Monoclinic Zn3Al3SbAs2Se3 from first principles

This crystal was derived from ZnAlAsSe (R3m; itself a constructed crystal) by replacing 33.3% of the As by Sb in an ordered pattern.

HSE06: hybrid DFT (our DFT code), gave the structure
r2SCAN: meta-GGA DFT (our DFT code), relaxed for itself
PET-MAD-S 1.6: machine-learned potential, relaxed for itself

Computing times, on virtual CPUs of a shared AMD EPYC server
Method | k-points | One run
HSE06 (our DFT code) | 4×5×5 | 3.9 min on 6 CPUs
r2SCAN (our DFT code) | 4×5×5 | 3 min on 1 CPU
r2SCAN+D3(BJ)-ATM (our DFT code) | 4×5×5 | 98 s on 1 CPU
DSH (VASP) | 2×3×3 | not given
PET-MAD-S 1.6 | n/a | under 1 s on 1 CPU
One run is the wall time to compute the 12-atom cell from scratch, at fixed geometry with those k-points, plus any analysis of its bands, orbitals and charges, which differs between methods. One run of DSH (VASP) leaves out the run for its permittivity.

Spin-orbit coupling is left out of the properties listed below, though the crystal holds Sb.

Property | HSE06 | r2SCAN | PET-MAD-S 1.6
Band gap (eV) | 1.88 | 1.51 | n/a
Formation energy (eV/atom) | −0.681 | −0.667 | −0.666
Volume per atom (Å³) | 24.08 | 23.87 | 23.93
Bulk modulus (GPa) | n/a | n/a | 58
Harmonic-mean electron mass (m_e) | n/a | 0.144 | n/a

In HSE06 the gap is direct in this ordered cell. vdW-DF3-opt2 typically makes a semiconductor's gap 1.2 eV too narrow. VdW-DF3-opt2 in the program Quantum ESPRESSO disagrees on the band gap, giving 0.83 eV. PBEsol in our DFT code disagrees on the band gap, giving 0.90 eV.

At 0 K, PBEsol in our DFT code finds no imaginary vibration at the zone centre.

{"space_group": "Cm (No. 8)", "abc_angstrom": [7.085, 12.275, 7.051], "angles": [90, 109.52, 90], "sites": [["Al", "2a", 0.5133, 0, 0.4946], ["Al", "4b", 0.49, 0.3241, 0.4934], ["Zn", "2a", 0.9941, 0, 0.9799], ["Zn", "4b", 0.0003, 0.3336, 0.0012], ["Sb", "2a", 0.1222, 0, 0.3684], ["As", "4b", 0.1241, 0.3341, 0.3715], ["Se", "2a", 0.6201, 0, 0.8616], ["Se", "4b", 0.1206, 0.1697, 0.8612]]}